Relaxed structures from a DFT study of Zr at the coincidence interface of Cu(111) with Si-terminated 3C-SiC(111)

They can include metastable forms and reference structures, such as a clean host or a free molecule. Learned potentials proposed many of the starting structures, and made any amorphous part.

A periodic cell (C36Cu90Si36Zr), relaxed in r2SCAN with the first 31 atoms held:
163
Lattice="8.8487 2.1895 0 -6.3205 6.5684 0 0 0 24.6907" pbc="T T T"
Si -6.311 6.565 21.035
Si -2.102 2.193 21.056
Si 0.854 2.906 21.062
Si 3.801 3.646 21.059
Si -4.214 4.379 21.062
Si -1.255 5.106 21.078
Si 1.691 5.828 21.056
Si -3.354 7.295 21.056
Si -0.404 8.031 21.062
C 4.23 1.941 21.624
C 2.111 4.128 21.624
C 5.064 4.869 21.624
C 1.278 1.195 21.674
C 7.186 2.686 21.674
C -0.829 3.401 21.689
C -2.945 5.589 21.689
C 0.008 6.327 21.689
C 2.941 7.057 21.674
Cu 1.317 2.078 23.549
Cu -1.25 2.238 23.498
Cu 6.401 2.279 23.549
Cu -0.014 4.308 23.487
Cu -2.566 4.429 23.487
Cu -3.741 6.535 23.498
Cu 1.226 6.544 23.498
Cu -6.311 6.565 23.499
Cu -1.185 6.579 23.487
Cu 3.686 6.581 23.549
Cu 3.895 2.175 23.578
Cu 2.481 4.3 23.578
Cu 5.029 4.463 23.578
Cu -0.01 1.422 0.892
Cu 2.554 1.429 0.901
Cu 5.096 1.428 0.895
Cu -1.278 3.622 0.867
Cu 1.254 3.589 0.894
Cu 3.799 3.621 0.912
Cu 6.316 3.634 0.904
Cu -5.045 5.826 0.896
Cu -2.507 5.828 0.867
Cu 0.018 5.785 0.868
Cu 2.527 5.79 0.9
Cu 5.048 5.836 0.895
Cu 1.285 7.984 0.892
Cu -2.519 2.87 2.942
Cu 0.001 2.856 2.945
Cu 1.27 5.042 2.945
Cu -3.781 5.058 2.941
Cu -1.257 5.055 2.927
Cu -2.51 7.242 2.947
Cu 0.019 7.232 2.945
Cu 1.275 0.674 2.954
Cu 2.536 2.858 2.96
Cu 5.069 2.86 2.959
Cu 7.592 2.858 2.951
Cu 3.8 5.056 2.96
Cu 2.539 7.241 2.951
Cu -1.251 2.106 5.004
Cu 1.276 2.101 5.007
Cu 3.804 2.102 5.007
Cu 6.331 2.103 5.004
Cu -2.516 4.297 4.999
Cu 0.001 4.292 4.991
Cu 2.537 4.287 5.003
Cu 5.074 4.302 4.99
Cu -3.776 6.474 4.993
Cu -1.253 6.484 5.005
Cu 1.273 6.472 5.001
Cu 3.799 6.482 5.005
Cu 2.541 8.67 5.003
Cu 6.345 3.549 7.044
Cu -5.046 5.713 7.048
Cu 1.276 7.906 7.036
Cu 0.023 1.343 7.058
Cu 2.548 1.326 7.061
Cu 5.066 1.356 7.072
Cu -1.262 3.535 7.067
Cu 1.26 3.529 7.062
Cu 3.824 3.544 7.055
Cu -2.512 5.718 7.07
Cu -0.005 5.722 7.052
Cu 2.528 5.702 7.059
Cu 5.069 5.739 7.053
Cu 1.247 0.518 9.117
Cu -0.091 2.719 9.138
Cu -2.581 2.799 9.13
Cu 5.167 2.796 9.124
Cu 7.6 2.754 9.087
Cu -3.761 5.012 9.138
Cu 1.205 4.998 9.122
Cu 3.807 5.069 9.119
Cu 0.028 7.148 9.108
Cu 2.522 7.137 9.094
Cu -1.253 4.916 9.156
Cu -2.412 7.104 9.151
Zr 2.562 2.778 9.383
Cu 2.476 8.577 11.128
Cu 6.293 1.915 11.167
Cu -1.429 1.974 11.172
Cu -0.019 4.137 11.235
Cu 4.939 4.158 11.234
Cu -1.218 6.308 11.245
Cu 1.329 6.352 11.168
Cu 3.835 6.442 11.204
Cu -3.781 6.483 11.191
Cu -2.56 4.205 11.288
Cu 1.095 1.92 11.427
Cu 3.874 1.956 11.609
Cu 2.439 4.218 11.645
Si -0.002 0.037 13.441
Si -2.092 2.21 13.434
Si -4.189 4.404 13.437
Si -1.252 5.134 13.426
Si -0.406 8.025 13.445
Si 2.929 0.73 13.496
Si 0.838 2.983 13.518
Si 3.836 3.675 13.535
Si 1.713 5.901 13.462
C 1.261 1.258 14.121
C 4.221 1.951 14.114
C 7.162 2.695 14.11
C -0.847 3.439 14.129
C 2.131 4.179 14.121
C 5.084 4.896 14.129
C -2.933 5.612 14.126
C 0.016 6.337 14.121
C 2.979 7.1 14.118
Si 1.268 1.241 16.019
Si 4.222 1.957 16.026
Si 7.17 2.689 15.999
Si -0.837 3.426 16.019
Si 2.123 4.162 16.031
Si 5.072 4.884 16.023
Si -2.937 5.612 16.017
Si 0.014 6.339 16.009
Si 2.966 7.081 16.004
C -0.418 1.719 16.633
C 2.538 2.451 16.637
C 5.487 3.176 16.636
C -2.518 3.912 16.65
C 0.433 4.637 16.643
C 3.386 5.377 16.639
C -4.622 6.106 16.635
C -1.671 6.824 16.642
C 1.277 7.557 16.63
Si -0.414 1.711 18.526
Si 2.539 2.441 18.538
Si 5.488 3.171 18.534
Si -2.52 3.904 18.544
Si 0.431 4.627 18.541
Si 3.38 5.363 18.536
Si -4.624 6.092 18.527
Si -1.671 6.82 18.541
Si 1.274 7.549 18.522
C 0.009 0.007 19.144
C 3.802 3.658 19.146
C 2.96 0.732 19.153
C 5.917 1.468 19.155
C -2.093 2.198 19.153
C 0.849 2.919 19.155
C -4.208 4.393 19.157
C -1.253 5.115 19.171
C 1.691 5.85 19.153

A periodic cell (C36Cu90Si36Zr), relaxed in r2SCAN with the first 31 atoms held:
163
Lattice="8.8487 2.1895 0 -6.3205 6.5684 0 0 0 24.6907" pbc="T T T"
Si -6.311 6.565 21.035
Si -2.102 2.193 21.056
Si 0.854 2.906 21.062
Si 3.801 3.646 21.059
Si -4.214 4.379 21.062
Si -1.255 5.106 21.078
Si 1.691 5.828 21.056
Si -3.354 7.295 21.056
Si -0.404 8.031 21.062
C 4.23 1.941 21.624
C 2.111 4.128 21.624
C 5.064 4.869 21.624
C 1.278 1.195 21.674
C 7.186 2.686 21.674
C -0.829 3.401 21.689
C -2.945 5.589 21.689
C 0.008 6.327 21.689
C 2.941 7.057 21.674
Cu 1.317 2.078 23.549
Cu -1.25 2.238 23.498
Cu 6.401 2.279 23.549
Cu -0.014 4.308 23.487
Cu -2.566 4.429 23.487
Cu -3.741 6.535 23.498
Cu 1.226 6.544 23.498
Cu -6.311 6.565 23.499
Cu -1.185 6.579 23.487
Cu 3.686 6.581 23.549
Cu 3.895 2.175 23.578
Cu 2.481 4.3 23.578
Cu 5.029 4.463 23.578
Cu 0.036 1.434 0.891
Cu 2.595 1.44 0.9
Cu 5.139 1.44 0.891
Cu -1.241 3.634 0.867
Cu 1.295 3.6 0.897
Cu 3.841 3.628 0.911
Cu 6.36 3.643 0.899
Cu -5.002 5.834 0.892
Cu -2.465 5.838 0.867
Cu 0.057 5.795 0.869
Cu 2.569 5.799 0.904
Cu 5.09 5.848 0.897
Cu 1.328 7.994 0.891
Cu 1.359 0.693 2.949
Cu -2.445 2.881 2.942
Cu 0.075 2.882 2.939
Cu 7.682 2.882 2.942
Cu -3.697 5.08 2.946
Cu -1.175 5.072 2.934
Cu -2.425 7.262 2.942
Cu 0.102 7.253 2.942
Cu 2.617 2.879 2.957
Cu 5.152 2.88 2.958
Cu 1.352 5.062 2.951
Cu 3.882 5.075 2.962
Cu 2.624 7.259 2.951
Cu -1.136 2.136 5.002
Cu 1.381 2.136 4.987
Cu 3.927 2.131 4.999
Cu 6.47 2.139 4.985
Cu -2.397 4.312 4.994
Cu 0.122 4.324 5.007
Cu 2.656 4.313 5.007
Cu 5.182 4.32 5.009
Cu -6.179 6.512 5.002
Cu -3.649 6.514 4.995
Cu -1.125 6.511 4.999
Cu 1.398 6.506 5.003
Cu 3.927 6.513 5.007
Cu 0.158 1.383 7.05
Cu 2.686 1.392 7.039
Cu 5.265 1.401 7.04
Cu 1.41 3.571 7.049
Cu 2.699 5.75 7.049
Cu 1.461 7.952 7.04
Cu -1.099 3.568 7.081
Cu 3.96 3.553 7.073
Cu 6.495 3.588 7.052
Cu -2.344 5.749 7.054
Cu -4.859 5.767 7.053
Cu 0.166 5.766 7.075
Cu 5.22 5.753 7.067
Cu 1.392 0.603 9.108
Cu 0.2 2.767 9.144
Cu 7.745 2.821 9.101
Cu 2.662 2.884 9.114
Cu 5.287 2.939 9.137
Cu -3.576 4.958 9.133
Cu 1.486 4.998 9.118
Cu 3.985 4.996 9.133
Cu 0.332 7.191 9.122
Cu 2.79 7.177 9.089
Cu -2.311 2.861 9.162
Cu -0.96 4.954 9.172
Zr -2.292 7.246 9.334
Cu -6.167 6.418 11.127
Cu -1.06 2.024 11.228
Cu 1.518 2.027 11.224
Cu 6.495 1.965 11.181
Cu -2.233 4.289 11.25
Cu 1.608 6.338 11.155
Cu 4.094 6.413 11.171
Cu 0.328 4.153 11.261
Cu 2.881 4.177 11.251
Cu 5.345 4.232 11.311
Cu -0.851 6.324 11.418
Cu -3.679 6.372 11.37
Cu 4.059 1.972 11.716
Si 8.822 2.196 13.44
Si 0.818 2.948 13.435
Si 6.723 4.387 13.441
Si 1.66 5.849 13.446
Si 2.895 0.746 13.543
Si 5.881 1.46 13.489
Si 3.773 3.71 13.484
Si -4.238 4.403 13.451
Si -1.304 5.094 13.474
C 1.218 1.24 14.126
C 4.187 1.972 14.109
C 7.139 2.683 14.112
C -0.865 3.407 14.129
C 2.08 4.155 14.126
C 5.05 4.895 14.129
C -2.975 5.611 14.139
C -0.032 6.325 14.12
C 2.922 7.065 14.117
Si 1.238 1.23 16.017
Si 4.196 1.961 16.027
Si 7.146 2.68 16.008
Si -0.859 3.411 16.017
Si 2.091 4.149 16.016
Si 5.046 4.88 16.019
Si -2.969 5.606 16.03
Si -0.02 6.33 16.019
Si 2.931 7.061 16.004
C -0.443 1.708 16.64
C 2.51 2.442 16.637
C 5.465 3.172 16.636
C -2.54 3.904 16.649
C 0.404 4.628 16.644
C 3.358 5.362 16.64
C -4.656 6.093 16.636
C -1.701 6.824 16.643
C 1.247 7.547 16.633
Si -0.429 1.705 18.529
Si 2.524 2.435 18.535
Si 5.473 3.168 18.535
Si -2.535 3.899 18.543
Si 0.415 4.623 18.54
Si 3.365 5.356 18.533
Si -4.642 6.085 18.527
Si -1.688 6.818 18.543
Si 1.258 7.543 18.525
C 8.844 2.191 19.146
C 3.788 3.652 19.147
C 5.903 1.465 19.156
C -2.106 2.195 19.155
C 0.836 2.914 19.155
C -4.223 4.388 19.157
C -1.267 5.113 19.172
C 1.678 5.844 19.154
C -3.377 7.295 19.153

A periodic cell (C36Cu90Si36Zr), relaxed in r2SCAN with the first 31 atoms held:
163
Lattice="8.8487 2.1895 0 -6.3205 6.5684 0 0 0 24.6907" pbc="T T T"
Si -6.311 6.565 21.035
Si -2.102 2.193 21.056
Si 0.854 2.906 21.062
Si 3.801 3.646 21.059
Si -4.214 4.379 21.062
Si -1.255 5.106 21.078
Si 1.691 5.828 21.056
Si -3.354 7.295 21.056
Si -0.404 8.031 21.062
C 4.23 1.941 21.624
C 2.111 4.128 21.624
C 5.064 4.869 21.624
C 1.278 1.195 21.674
C 7.186 2.686 21.674
C -0.829 3.401 21.689
C -2.945 5.589 21.689
C 0.008 6.327 21.689
C 2.941 7.057 21.674
Cu 1.317 2.078 23.549
Cu -1.25 2.238 23.498
Cu 6.401 2.279 23.549
Cu -0.014 4.308 23.487
Cu -2.566 4.429 23.487
Cu -3.741 6.535 23.498
Cu 1.226 6.544 23.498
Cu -6.311 6.565 23.499
Cu -1.185 6.579 23.487
Cu 3.686 6.581 23.549
Cu 3.895 2.175 23.578
Cu 2.481 4.3 23.578
Cu 5.029 4.463 23.578
Cu 0.006 1.445 0.892
Cu 2.572 1.451 0.901
Cu 5.115 1.451 0.899
Cu -1.263 3.646 0.868
Cu 1.272 3.61 0.895
Cu 3.819 3.641 0.913
Cu 6.336 3.657 0.902
Cu 0.034 5.807 0.868
Cu 2.544 5.807 0.895
Cu -5.029 5.851 0.886
Cu -2.487 5.851 0.871
Cu 5.071 5.863 0.889
Cu 1.3 8.006 0.894
Cu 1.307 0.719 2.947
Cu -2.489 2.916 2.945
Cu 0.032 2.901 2.941
Cu 7.624 2.901 2.949
Cu -3.753 5.118 2.935
Cu -1.221 5.1 2.934
Cu 1.307 5.084 2.943
Cu 3.848 5.104 2.945
Cu 2.573 7.272 2.934
Cu 2.576 2.9 2.957
Cu 5.105 2.905 2.966
Cu -2.472 7.288 2.955
Cu 0.053 7.276 2.952
Cu -1.214 2.169 4.99
Cu 1.327 2.166 4.987
Cu 3.863 2.17 5.025
Cu 6.385 2.162 5.017
Cu -2.487 4.382 4.98
Cu 0.058 4.357 4.991
Cu 2.619 4.361 4.972
Cu 5.124 4.363 5.014
Cu -6.263 6.519 4.967
Cu -1.196 6.549 5.024
Cu 1.325 6.528 5.006
Cu -3.728 6.564 5.011
Cu 3.855 6.551 4.996
Cu 0.071 1.384 6.984
Cu -1.232 3.647 7.012
Cu 1.392 3.636 6.997
Cu -4.971 5.806 7.039
Cu 1.341 7.966 7.045
Cu 5.148 1.436 7.096
Cu 2.603 1.454 7.089
Cu 3.898 3.624 7.088
Cu 6.406 3.63 7.08
Cu -2.456 5.838 7.078
Cu 0.083 5.779 7.094
Cu 2.624 5.802 7.053
Cu 5.122 5.822 7.065
Cu 1.434 0.631 9.111
Cu 7.64 2.79 9.094
Cu -3.679 5.06 9.13
Cu 0.091 7.226 9.148
Cu 2.659 7.275 9.095
Cu -2.536 2.872 9.151
Zr 0.109 2.874 9.176
Cu 2.731 2.9 9.19
Cu 5.182 2.883 9.188
Cu -1.228 5.137 9.174
Cu 1.398 5.14 9.152
Cu 3.862 5.082 9.159
Cu -2.413 7.303 9.169
Cu -6.247 6.546 11.113
Cu 6.387 2.059 11.231
Cu 1.433 6.511 11.195
Cu -3.679 6.564 11.195
Cu 3.953 6.562 11.195
Cu -1.316 2.055 11.252
Cu -2.408 4.343 11.259
Cu 2.632 4.335 11.307
Cu -1.154 6.504 11.294
Cu 1.368 2.104 11.356
Cu 3.886 2.137 11.386
Cu 5.117 4.327 11.361
Cu 0.112 4.374 11.385
Si 2.512 8.748 13.442
Si 2.935 0.741 13.45
Si 0.819 2.951 13.509
Si 3.789 3.655 13.472
Si -4.196 4.38 13.455
Si 6.722 4.361 13.473
Si -1.277 5.116 13.453
Si 1.686 5.843 13.456
Si -0.434 8.005 13.475
C 1.243 1.226 14.1
C 4.206 1.946 14.121
C 7.153 2.658 14.126
C -0.868 3.409 14.127
C 2.103 4.143 14.13
C 5.049 4.868 14.135
C -2.955 5.609 14.123
C -0.002 6.316 14.137
C 2.957 7.054 14.11
Si 1.257 1.221 16.007
Si 4.212 1.946 16.02
Si 7.159 2.667 16.012
Si -0.852 3.408 16.023
Si 2.107 4.14 16.028
Si 5.053 4.865 16.023
Si -2.951 5.602 16.013
Si -0.001 6.322 16.022
Si 2.952 7.054 16.004
C -0.428 1.701 16.633
C 2.524 2.431 16.637
C 5.478 3.161 16.643
C -2.534 3.898 16.645
C 0.418 4.618 16.648
C 3.37 5.355 16.646
C -4.638 6.087 16.63
C -1.685 6.812 16.647
C 1.268 7.537 16.639
Si -0.42 1.702 18.526
Si 2.531 2.429 18.535
Si 5.481 3.162 18.536
Si -2.528 3.895 18.541
Si 0.423 4.617 18.543
Si 3.372 5.351 18.537
Si -4.632 6.083 18.524
Si -1.679 6.811 18.541
Si 1.268 7.538 18.527
C 3.795 3.647 19.148
C -6.317 6.567 19.145
C -2.099 2.191 19.154
C 0.844 2.909 19.157
C -4.216 4.385 19.157
C -1.261 5.108 19.173
C 1.684 5.84 19.157
C -3.368 7.291 19.154
C -0.41 8.028 19.158

A slab (C36Cu91Si36Zr, net moment 3.4 μB), relaxed in r2SCAN with the first 31 atoms held:
164
Lattice="8.8487 2.1895 0 -6.3205 6.5684 0 0 0 35.41" pbc="T T F"
Si -2.102 2.193 14.074
Si 0.854 2.906 14.081
Si 3.801 3.646 14.077
Si -4.214 4.379 14.081
Si -1.255 5.105 14.096
Si 1.691 5.828 14.074
Si -6.311 6.565 14.053
Si -3.354 7.295 14.074
Si -0.404 8.031 14.081
C 4.23 1.941 14.643
C 2.111 4.127 14.643
C 5.064 4.869 14.643
C 1.278 1.195 14.693
C 7.186 2.686 14.693
C -0.829 3.401 14.708
C -2.944 5.589 14.708
C 0.008 6.327 14.708
C 2.941 7.057 14.693
Cu -1.25 2.238 16.516
Cu -0.014 4.308 16.505
Cu -2.566 4.429 16.505
Cu -3.741 6.535 16.516
Cu 1.226 6.544 16.516
Cu -6.311 6.565 16.517
Cu -1.185 6.579 16.505
Cu 1.317 2.078 16.568
Cu 3.895 2.175 16.596
Cu 6.401 2.278 16.568
Cu 2.481 4.3 16.596
Cu 5.029 4.463 16.596
Cu 3.686 6.581 16.568
Zr 7.169 2.672 4.622
Si -2.107 2.222 6.481
Si 0.823 2.89 6.489
Si 3.836 3.636 6.514
Si -4.208 4.377 6.52
Si -1.251 5.104 6.511
Si 1.685 5.872 6.488
Si -6.288 6.558 6.467
Si -3.366 7.296 6.52
Si -0.439 7.998 6.481
C 2.114 4.132 7.039
C 1.276 1.209 7.13
C 4.214 1.935 7.137
C 7.163 2.675 7.113
C -0.836 3.41 7.134
C 5.062 4.873 7.137
C -2.939 5.592 7.118
C 0.004 6.315 7.134
C 2.963 7.053 7.13
Si 1.273 1.212 9.025
Si 4.222 1.941 9.034
Si 7.171 2.673 8.996
Si -0.835 3.403 9.03
Si 2.115 4.132 9
Si 5.064 4.865 9.034
Si -2.94 5.593 9.031
Si 0.009 6.32 9.03
Si 2.959 7.053 9.025
C -0.415 1.696 9.637
C 2.534 2.433 9.639
C 5.491 3.159 9.642
C 0.434 4.616 9.643
C 3.374 5.347 9.639
C -4.626 6.079 9.645
C 1.272 7.542 9.637
C -2.519 3.891 9.655
C -1.675 6.807 9.655
Si -0.414 1.699 11.537
Si 2.537 2.431 11.546
Si 5.49 3.16 11.546
Si 3.375 5.346 11.545
Si -4.626 6.078 11.542
Si 1.272 7.54 11.537
Si -2.521 3.891 11.556
Si 0.433 4.615 11.551
Si -1.673 6.809 11.556
C -2.092 2.188 12.166
C 0.849 2.908 12.167
C 3.802 3.646 12.157
C -4.211 4.379 12.167
C -1.253 5.105 12.182
C 1.689 5.84 12.164
C -6.312 6.565 12.157
C -3.363 7.291 12.164
C -0.405 8.027 12.169
Cu -0.008 1.45 18.612
Cu 2.555 1.457 18.62
Cu 5.098 1.454 18.613
Cu -1.278 3.649 18.587
Cu 1.257 3.617 18.613
Cu 3.802 3.644 18.629
Cu 6.32 3.659 18.621
Cu 0.018 5.813 18.586
Cu 2.531 5.817 18.621
Cu -5.043 5.852 18.612
Cu -2.505 5.853 18.586
Cu 5.051 5.863 18.614
Cu 1.288 8.011 18.612
Cu 1.27 0.724 20.68
Cu -2.525 2.917 20.675
Cu -0.004 2.907 20.672
Cu 2.533 2.909 20.686
Cu 5.068 2.908 20.688
Cu 7.592 2.908 20.681
Cu -3.783 5.112 20.673
Cu -1.257 5.101 20.66
Cu 1.268 5.093 20.674
Cu 3.801 5.103 20.688
Cu -2.513 7.291 20.674
Cu 0.017 7.282 20.672
Cu 2.539 7.289 20.681
Cu -1.264 2.177 22.739
Cu 1.263 2.176 22.741
Cu 3.796 2.176 22.74
Cu 6.327 2.173 22.741
Cu -2.525 4.369 22.735
Cu 0 4.365 22.735
Cu 2.53 4.367 22.74
Cu 5.061 4.367 22.74
Cu -3.786 6.558 22.739
Cu -1.258 6.554 22.735
Cu 1.269 6.552 22.739
Cu 3.798 6.559 22.741
Cu 2.532 8.744 22.744
Cu -0.002 1.448 24.804
Cu 2.527 1.448 24.803
Cu 5.057 1.447 24.805
Cu -1.266 3.637 24.802
Cu 1.263 3.637 24.804
Cu 3.792 3.637 24.803
Cu 6.32 3.636 24.804
Cu -5.055 5.828 24.805
Cu -2.527 5.827 24.803
Cu 0.001 5.825 24.804
Cu 2.529 5.827 24.805
Cu 5.056 5.827 24.804
Cu 1.264 8.014 24.806
Cu 1.259 0.712 26.86
Cu -2.532 2.9 26.861
Cu -0.005 2.901 26.86
Cu 2.525 2.9 26.861
Cu 5.052 2.9 26.862
Cu 7.579 2.899 26.861
Cu -3.794 5.09 26.86
Cu -1.268 5.089 26.861
Cu 1.262 5.089 26.862
Cu 3.789 5.09 26.862
Cu -2.532 7.279 26.861
Cu -0.004 7.277 26.862
Cu 2.527 7.279 26.861
Cu -1.268 2.168 28.902
Cu 1.26 2.17 28.902
Cu 3.788 2.169 28.903
Cu 6.316 2.168 28.904
Cu -2.531 4.358 28.903
Cu -0.003 4.359 28.904
Cu 2.525 4.359 28.904
Cu 5.053 4.357 28.904
Cu -3.797 6.548 28.901
Cu -1.268 6.547 28.904
Cu 1.261 6.548 28.904
Cu 3.79 6.547 28.903
Cu 2.524 8.737 28.902

A slab (C36Cu90Si36Zr, net moment 6.5 μB), relaxed in r2SCAN with the first 31 atoms held:
163
Lattice="8.8487 2.1895 0 -6.3205 6.5684 0 0 0 35.41" pbc="T T F"
Si -2.102 2.193 14.074
Si 0.854 2.906 14.081
Si 3.801 3.646 14.077
Si -4.214 4.379 14.081
Si -1.255 5.105 14.096
Si 1.691 5.828 14.074
Si -6.311 6.565 14.053
Si -3.354 7.295 14.074
Si -0.404 8.031 14.081
C 4.23 1.941 14.643
C 2.111 4.127 14.643
C 5.064 4.869 14.643
C 1.278 1.195 14.693
C 7.186 2.686 14.693
C -0.829 3.401 14.708
C -2.944 5.589 14.708
C 0.008 6.327 14.708
C 2.941 7.057 14.693
Cu -1.25 2.238 16.516
Cu -0.014 4.308 16.505
Cu -2.566 4.429 16.505
Cu -3.741 6.535 16.516
Cu 1.226 6.544 16.516
Cu -6.311 6.565 16.517
Cu -1.185 6.579 16.505
Cu 1.317 2.078 16.568
Cu 3.895 2.175 16.596
Cu 6.401 2.278 16.568
Cu 2.481 4.3 16.596
Cu 5.029 4.463 16.596
Cu 3.686 6.581 16.568
Si -2.099 2.188 6.505
Si 0.852 2.918 6.506
Si 3.802 3.646 6.504
Si -4.202 4.375 6.506
Si -1.255 5.106 6.501
Si 1.694 5.833 6.506
Si -6.311 6.565 6.502
Si -3.359 7.295 6.506
Si -0.413 8.023 6.506
C 1.274 1.214 7.11
C 4.224 1.943 7.118
C 7.172 2.673 7.11
C -0.834 3.403 7.114
C 2.116 4.132 7.118
C 5.065 4.863 7.118
C -2.939 5.593 7.114
C 0.009 6.321 7.114
C 2.959 7.051 7.11
Si 1.274 1.214 9.018
Si 4.224 1.943 9.024
Si 7.172 2.673 9.018
Si -0.834 3.403 9.023
Si 2.116 4.132 9.024
Si 5.065 4.863 9.024
Si -2.939 5.593 9.023
Si 0.009 6.321 9.023
Si 2.959 7.051 9.018
C -0.412 1.699 9.637
C 2.537 2.427 9.643
C 5.489 3.16 9.643
C -2.519 3.891 9.647
C 0.429 4.618 9.647
C 3.379 5.351 9.643
C -4.626 6.079 9.637
C -1.674 6.808 9.647
C 1.274 7.539 9.637
Si -0.412 1.7 11.539
Si 2.538 2.428 11.547
Si 5.488 3.161 11.547
Si 3.378 5.349 11.547
Si -4.625 6.078 11.539
Si 1.272 7.538 11.539
Si -2.521 3.892 11.553
Si 0.429 4.616 11.553
Si -1.673 6.808 11.553
C -2.092 2.188 12.164
C 0.85 2.909 12.167
C 3.801 3.646 12.157
C -4.21 4.381 12.167
C -1.255 5.105 12.182
C 1.69 5.839 12.164
C -6.311 6.565 12.155
C -3.363 7.289 12.164
C -0.405 8.026 12.167
Cu -0.008 1.45 18.613
Cu 2.555 1.457 18.621
Cu 5.097 1.454 18.613
Cu -1.279 3.648 18.587
Cu 1.258 3.617 18.613
Cu 3.802 3.644 18.629
Cu 6.319 3.658 18.621
Cu 0.018 5.813 18.587
Cu 2.53 5.817 18.62
Cu -5.044 5.852 18.611
Cu -2.506 5.854 18.586
Cu 5.05 5.863 18.614
Cu 1.288 8.011 18.611
Cu 1.27 0.724 20.68
Cu -2.526 2.914 20.673
Cu -0.002 2.908 20.67
Cu 2.534 2.908 20.69
Cu 5.066 2.907 20.691
Cu 7.59 2.907 20.68
Cu -3.783 5.113 20.672
Cu -1.26 5.102 20.658
Cu 1.27 5.093 20.674
Cu 3.799 5.104 20.688
Cu -2.513 7.292 20.677
Cu 0.017 7.283 20.672
Cu 2.539 7.29 20.68
Cu -1.262 2.176 22.732
Cu 1.265 2.175 22.741
Cu 6.327 2.173 22.742
Cu -2.526 4.368 22.729
Cu -0.001 4.365 22.729
Cu 2.531 4.365 22.742
Cu 5.059 4.366 22.739
Cu -3.785 6.559 22.74
Cu -1.256 6.555 22.736
Cu 1.271 6.551 22.738
Cu 3.798 6.56 22.74
Cu 2.532 8.743 22.743
Cu 3.797 2.176 22.753
Cu 0.001 1.448 24.8
Cu 2.53 1.448 24.815
Cu 5.058 1.447 24.816
Cu -1.266 3.636 24.788
Cu 1.266 3.635 24.8
Cu 3.792 3.635 24.815
Cu 6.318 3.634 24.8
Cu -5.054 5.828 24.806
Cu -2.525 5.829 24.8
Cu 0.001 5.826 24.8
Cu 2.53 5.826 24.806
Cu 5.056 5.823 24.799
Cu 1.266 8.013 24.806
Cu -2.524 2.902 26.847
Cu -0.007 2.906 26.847
Cu 7.59 2.905 26.849
Cu -3.791 5.081 26.85
Cu -1.267 5.084 26.848
Cu 1.264 0.714 26.863
Cu 2.538 2.896 26.901
Cu 5.044 2.893 26.901
Cu 1.255 5.094 26.851
Cu 3.792 5.088 26.866
Cu -2.531 7.291 26.899
Cu -0.004 7.28 26.865
Cu 2.529 7.281 26.87
Cu 1.183 2.148 28.909
Cu -1.295 2.174 28.906
Cu 6.397 2.183 28.91
Cu 0.009 4.331 28.905
Cu -2.51 4.38 28.906
Cu 2.476 4.421 28.911
Cu 5.074 4.438 28.911
Cu -6.298 6.544 28.92
Cu -3.821 6.474 28.908
Cu -1.208 6.492 28.909
Cu 3.774 6.53 28.921
Cu 1.254 6.574 28.92
Zr 3.791 2.17 29.338
